Relaxed structures: PtSiS3

In PtSiS3, a fraction x of the S atoms was replaced by O. Every composition used one cell of 10 atoms with 6 of these sites, and the atoms and the lattice relaxed.

PtSiS3 (C2/m), relaxed in SCAN+rVV10 (VASP):
{"group": "C2/m", "cell": {"a": 14.169, "b": 3.423, "c": 9.169, "beta": 109.93}, "sites": [["Pt", "4i", 0.1163, 0, 0.4832], ["S", "4i", 0.0804, 0.5, 0.3043], ["S", "4i", 0.1218, 0, 0.9508], ["S", "4i", 0.1738, 0.5, 0.6591], ["Si", "4i", 0.08, 0.5, 0.7997]]}

Pt2Si2S5O (Cm), relaxed in rVV10 (our DFT code):
{"group": "Cm", "cell": {"a": 14.612, "b": 3.335, "c": 8.662, "beta": 108.39}, "sites": [["O", "2a", 0.1307, 0, 0.8989], ["Pt", "2a", 0.1078, 0, 0.4542], ["Pt", "2a", 0.3988, 0.5, 0.5641], ["S", "2a", 0.0555, 0.5, 0.2541], ["S", "2a", 0.1805, 0.5, 0.6428], ["S", "2a", 0.3253, 0, 0.3742], ["S", "2a", 0.3442, 0.5, 0.0309], ["S", "2a", 0.451, 0, 0.7616], ["Si", "2a", 0.1074, 0.5, 0.8271], ["Si", "2a", 0.3989, 0, 0.1922]]}

Pt2Si2S3O3 (Cm), relaxed in rVV10 (our DFT code):
{"group": "Cm", "cell": {"a": 12.776, "b": 3.217, "c": 8.712, "beta": 109.03}, "sites": [["O", "2a", 0.1456, 0.5, 0.6503], ["O", "2a", 0.3494, 0, 0.3338], ["O", "2a", 0.3836, 0.5, 0.1102], ["Pt", "2a", 0.1177, 0, 0.4704], ["Pt", "2a", 0.376, 0.5, 0.511], ["S", "2a", 0.0913, 0.5, 0.2803], ["S", "2a", 0.1397, 0, 0.9593], ["S", "2a", 0.4028, 0, 0.7025], ["Si", "2a", 0.0872, 0.5, 0.791], ["Si", "2a", 0.4068, 0, 0.1911]]}

Pt2Si2S3O3 (Cm), relaxed in SCAN+rVV10 (VASP):
{"group": "Cm", "cell": {"a": 12.645, "b": 3.162, "c": 8.671, "beta": 109.28}, "sites": [["O", "2a", 0.1416, 0.5, 0.6453], ["O", "2a", 0.353, 0, 0.3385], ["O", "2a", 0.3853, 0.5, 0.1161], ["Pt", "2a", 0.1167, 0, 0.4697], ["Pt", "2a", 0.3775, 0.5, 0.5118], ["S", "2a", 0.0931, 0.5, 0.2847], ["S", "2a", 0.138, 0, 0.9539], ["S", "2a", 0.4009, 0, 0.6975], ["Si", "2a", 0.0842, 0.5, 0.7863], ["Si", "2a", 0.4098, 0, 0.1962]]}

Pt2Si2SO5 (Cm), unstable to distortion according to a learned potential, relaxed in rVV10 (our DFT code):
{"group": "Cm", "cell": {"a": 12.204, "b": 3.122, "c": 8.246, "beta": 111.16}, "sites": [["O", "2a", 0.0715, 0.5, 0.3205], ["O", "2a", 0.1059, 0, 0.8943], ["O", "2a", 0.162, 0.5, 0.6767], ["O", "2a", 0.3414, 0, 0.3399], ["O", "2a", 0.4341, 0, 0.6977], ["Pt", "2a", 0.1236, 0, 0.499], ["Pt", "2a", 0.3808, 0.5, 0.5192], ["S", "2a", 0.3752, 0.5, 0.0332], ["Si", "2a", 0.0808, 0.5, 0.8034], ["Si", "2a", 0.4247, 0, 0.2161]]}

PtSiO3 (C2/m), relaxed in rVV10 (our DFT code):
{"group": "C2/m", "cell": {"a": 12.672, "b": 2.99, "c": 6.925, "beta": 108.51}, "sites": [["O", "4i", 0.0375, 0.5, 0.228], ["O", "4i", 0.1402, 0, 0.9527], ["O", "4i", 0.159, 0.5, 0.653], ["Pt", "4i", 0.1042, 0, 0.4397], ["Si", "4i", 0.1027, 0.5, 0.8426]]}

PtSiO3 (C2/m), relaxed in SCAN+rVV10 (VASP):
{"group": "C2/m", "cell": {"a": 12.549, "b": 2.952, "c": 6.822, "beta": 109.36}, "sites": [["O", "4i", 0.0381, 0.5, 0.2298], ["O", "4i", 0.1403, 0, 0.9541], ["O", "4i", 0.157, 0.5, 0.6527], ["Pt", "4i", 0.1031, 0, 0.4409], ["Si", "4i", 0.1025, 0.5, 0.8438]]}
